Relaxed crystal structures

Sr2DyNbO6 (P21/c), relaxed in r2SCAN:
{"group": "P2_1/c", "cell": {"a": 5.805, "b": 5.886, "c": 10.067, "beta": 125.01}, "sites": [["Sr", "4e", 0.2582, 0.0375, 0.7496], ["Dy", "2a", 0, 0, 0], ["Nb", "2d", 0.5, 0, 0.5], ["O", "4e", 0.1839, 0.0243, 0.2654], ["O", "4e", 0.2673, 0.6966, 0.0415], ["O", "4e", 0.3511, 0.2251, 0.0451]]}

Sr2Nb2O7 (Cmc21), relaxed in LDA:
{"group": "Cmc2_1", "cell": {"a": 3.924, "b": 26.506, "c": 5.619}, "sites": [["Sr", "4a", 0, 0.2903, 0.21], ["Sr", "4a", 0, 0.4475, 0.7691], ["Nb", "4a", 0.5, 0.3384, 0.742], ["Nb", "4a", 0.5, 0.4431, 0.2654], ["O", "4a", 0, 0.4525, 0.2859], ["O", "4a", 0, 0.3494, 0.7713], ["O", "4a", 0.5, 0.5071, 0.5051], ["O", "4a", 0.5, 0.4071, 0.5667], ["O", "4a", 0.5, 0.3904, 0.0527], ["O", "4a", 0.5, 0.2983, 0.4783], ["O", "4a", 0.5, 0.2856, 0.9588]]}

Sr3TiNb4O15 (P4bm), relaxed in r2SCAN:
{"group": "P4bm", "cell": {"a": 12.383, "c": 3.963}, "sites": [["Sr", "2a", 0, 0, 0.49], ["Sr", "4c", 0.1587, 0.6587, 0.5024], ["Ti", "2b", 0, 0.5, 0.0233], ["Nb", "8d", 0.0777, 0.2138, -0.0007], ["O", "8d", 0.3424, 0.0076, 0.9705], ["O", "8d", 0.1369, 0.0619, 0.9674], ["O", "4c", 0.2702, 0.7702, 0.9689], ["O", "2b", 0, 0.5, 0.4662], ["O", "8d", 0.083, 0.2034, 0.4724]]}

SrNb2O6 (R3), relaxed in r2SCAN:
{"group": "R3", "cell": {"a": 5.598, "c": 13.762}, "sites": [["Sr", "3a", 0, 0, 0.275], ["Nb", "3a", 0, 0, 0.0256], ["Nb", "3a", 0, 0, 0.5258], ["O", "9b", 0.1449, 0.3353, 0.0956], ["O", "9b", 0.6658, 0.8651, 0.596]]}

Sr2BiNbO6 (R3), relaxed in r2SCAN:
{"group": "R3", "cell": {"a": 5.926, "c": 15.06}, "sites": [["Sr", "3a", 0, 0, 0.28], ["Sr", "3a", 0, 0, 0.7773], ["Nb", "3a", 0, 0, 0.006], ["Bi", "3a", 0, 0, 0.5143], ["O", "9b", 0.0635, 0.3091, 0.0665], ["O", "9b", 0.9402, 0.7022, 0.9139]]}

Sr2LaNbO6 (R3), relaxed in r2SCAN:
{"group": "R3", "cell": {"a": 5.997, "c": 14.787}, "sites": [["Sr", "3a", 0, 0, 0.28], ["Sr", "3a", 0, 0, 0.7818], ["Nb", "3a", 0, 0, 0.0108], ["La", "3a", 0, 0, 0.5169], ["O", "9b", 0.069, 0.3112, 0.0774], ["O", "9b", 0.9526, 0.7145, 0.9224]]}

Sr2NbSbO6 (R3), relaxed in r2SCAN:
{"group": "R3", "cell": {"a": 5.815, "c": 16.36}, "sites": [["Sr", "3a", 0, 0, 0.28], ["Sr", "3a", 0, 0, 0.7714], ["Nb", "3a", 0, 0, -0.0094], ["Sb", "3a", 0, 0, 0.5124], ["O", "9b", 0.0385, 0.3012, 0.0419], ["O", "9b", 0.9241, 0.6816, 0.8984]]}

Sr2NbSbO6 (R-3), relaxed in r2SCAN:
{"group": "R-3", "cell": {"a": 5.943, "c": 14.063}, "sites": [["Sr", "6c", 0, 0, 0.2558], ["Sb", "3a", 0, 0, 0], ["Nb", "3b", 0, 0, 0.5], ["O", "18f", 0.0302, 0.4335, 0.2484]]}

Sr2BiNbO6 (R3), relaxed in r2SCAN:
{"group": "R3", "cell": {"a": 6.108, "c": 14.532}, "sites": [["Sr", "3a", 0, 0, 0.28], ["Bi", "3a", 0, 0, 0.8031], ["Nb", "3a", 0, 0, 0.0156], ["Sr", "3a", 0, 0, 0.5177], ["O", "9b", 0.0713, 0.3067, 0.0728], ["O", "9b", 0.9828, 0.7414, 0.9082]]}

Sr2BiNbO6 (R3), relaxed in r2SCAN:
{"group": "R3", "cell": {"a": 5.974, "c": 30.083}, "sites": [["Nb", "3a", 0, 0, 0], ["Sr", "3a", 0, 0, 0.1382], ["Sr", "3a", 0, 0, 0.2571], ["Bi", "3a", 0, 0, 0.4004], ["Nb", "3a", 0, 0, 0.5044], ["Bi", "3a", 0, 0, 0.6439], ["Sr", "3a", 0, 0, 0.7527], ["Sr", "3a", 0, 0, 0.8881], ["O", "9b", 0.945, 0.6957, 0.0326], ["O", "9b", -0.0139, 0.2593, 0.9541], ["O", "9b", 0.9333, 0.6863, 0.5314], ["O", "9b", 0.0299, 0.269, 0.453]]}

Sr2BiNbO6 (P1), relaxed in r2SCAN:
{"group": "P1", "cell": {"a": 5.958, "b": 6.261, "c": 8.39, "alpha": 91.75, "beta": 90.99, "gamma": 89.65}, "sites": [["Nb", "1a", 0, 0.022, 0.011], ["Nb", "1a", 0.4995, 0.5099, 0.4949], ["Sr", "1a", 0.0148, 0.0758, 0.519], ["Sr", "1a", 0.4819, 0.4943, 0.0018], ["Bi", "1a", -0.0153, 0.6152, 0.3017], ["Bi", "1a", -0.0357, 0.6135, 0.795], ["Sr", "1a", 0.492, -0.0172, 0.7749], ["Sr", "1a", 0.5024, 0.0585, 0.2693], ["O", "1a", 0.0829, 0.9921, 0.2314], ["O", "1a", 0.1885, 0.2321, 0.9418], ["O", "1a", 0.7106, 0.1534, 0.0244], ["O", "1a", 0.9041, 0.9435, 0.7674], ["O", "1a", 0.8212, 0.7085, 0.0245], ["O", "1a", 0.2368, 0.7928, 0.944], ["O", "1a", 0.5957, 0.5881, 0.7189], ["O", "1a", 0.7129, 0.7868, 0.4194], ["O", "1a", 0.2295, 0.7075, 0.5149], ["O", "1a", 0.3976, 0.456, 0.2779], ["O", "1a", 0.3935, 0.2357, 0.5522], ["O", "1a", 0.7965, 0.3706, 0.4352]]}

Sr2BiNbO6 (Pc), relaxed in r2SCAN:
{"group": "Pn", "cell": {"a": 5.84, "b": 6.067, "c": 8.362, "beta": 89.91}, "sites": [["Sr", "2a", 0.531, 0.7961, 0.759], ["Sr", "2a", 0.5097, 0.7015, 0.2642], ["Bi", "2a", 0.0219, 0.7623, 0.0103], ["Nb", "2a", 0.0189, 0.7484, 0.5044], ["O", "2a", 0.9222, 0.8019, 0.2708], ["O", "2a", 0.1139, 0.7191, 0.7267], ["O", "2a", 0.2379, 0.412, 0.0425], ["O", "2a", 0.7977, 0.0519, 0.9551], ["O", "2a", 0.338, 0.9563, 0.0538], ["O", "2a", 0.6924, 0.5054, 0.938]]}
